Relaxed structures from a DFT study of the aqueous cleavage of the In-N bond of In(OH)2(H2O)-NHIn(OH)2(H2O) (a cluster model of InN) by acid hydrolysis with H3O⁺; 3 further explicit waters, hydrolysis

They can include metastable forms and fragments. Learned potentials proposed many of the starting structures.

The reactants' complex (18 H, 2 In, 1 N and 10 O atoms, charge +1, singlet), relaxed in B3LYP-D4 in a continuum of water:
31
pbc="F F F"
O -2.133 0.546 2.433
In -0.997 2.069 1.558
O -1.761 2.332 -0.383
O -0.906 3.718 2.769
N 0.745 0.958 0.909
In 0.282 -0.891 -0.156
O -0.86 -1.562 1.682
O 0.007 -2.743 -1.072
O 1.265 0.049 -1.98
O 2.232 -1.765 0.672
O -1.68 -0.17 -1.09
O 2.388 -3.855 -0.971
O 0.179 2.445 -2.239
H -2.245 0.677 3.387
H -2.552 2.89 -0.433
H -0.453 4.438 2.303
H -1.852 0.804 -0.88
H -1.428 -0.792 2.05
H -1.467 -2.295 1.493
H -0.457 -2.63 -1.915
H 1.105 -0.456 -2.793
H 0.885 0.968 -2.136
H 1.328 0.726 1.718
H 2.479 -2.573 0.138
H 2.99 -1.159 0.626
H -2.443 -0.66 -0.743
H 1.324 1.552 0.308
H 1.438 -3.565 -1.119
H 2.336 -4.727 -0.552
H 0.791 3.168 -2.034
H -0.542 2.501 -1.552

The products' complex (18 H, 2 In, 1 N and 10 O atoms, charge +1, singlet), relaxed in B3LYP-D4 in a continuum of water:
31
pbc="F F F"
O -1.079 -0.222 2.201
In -0.046 1.517 1.685
O -0.466 1.893 -0.325
O -0.266 3.105 2.958
N 2.056 0.933 1.568
In 0.423 -1.748 -1.113
O -0.272 -2.347 0.945
O 2.197 -1.2 -0.219
O 1.116 -0.681 -3
O -0.003 -3.478 -2.123
O -1.271 -0.389 -1.237
O -3.161 -0.817 0.614
O 1.522 1.774 -2.123
H -1.147 -0.319 3.163
H -1.1 2.618 -0.435
H -1.203 3.21 3.187
H -0.992 0.544 -0.94
H -0.564 -1.536 1.487
H -1.046 -2.933 0.912
H 2.843 -0.96 -0.902
H 0.452 -0.688 -3.709
H 1.266 0.286 -2.763
H 2.425 0.637 2.476
H 2.152 0.131 0.896
H -0.329 -4.148 -1.503
H -2.025 -0.623 -0.624
H 2.645 1.701 1.235
H -2.512 -0.538 1.314
H -3.836 -0.122 0.592
H 1.425 2.495 -2.762
H 0.791 1.904 -1.457
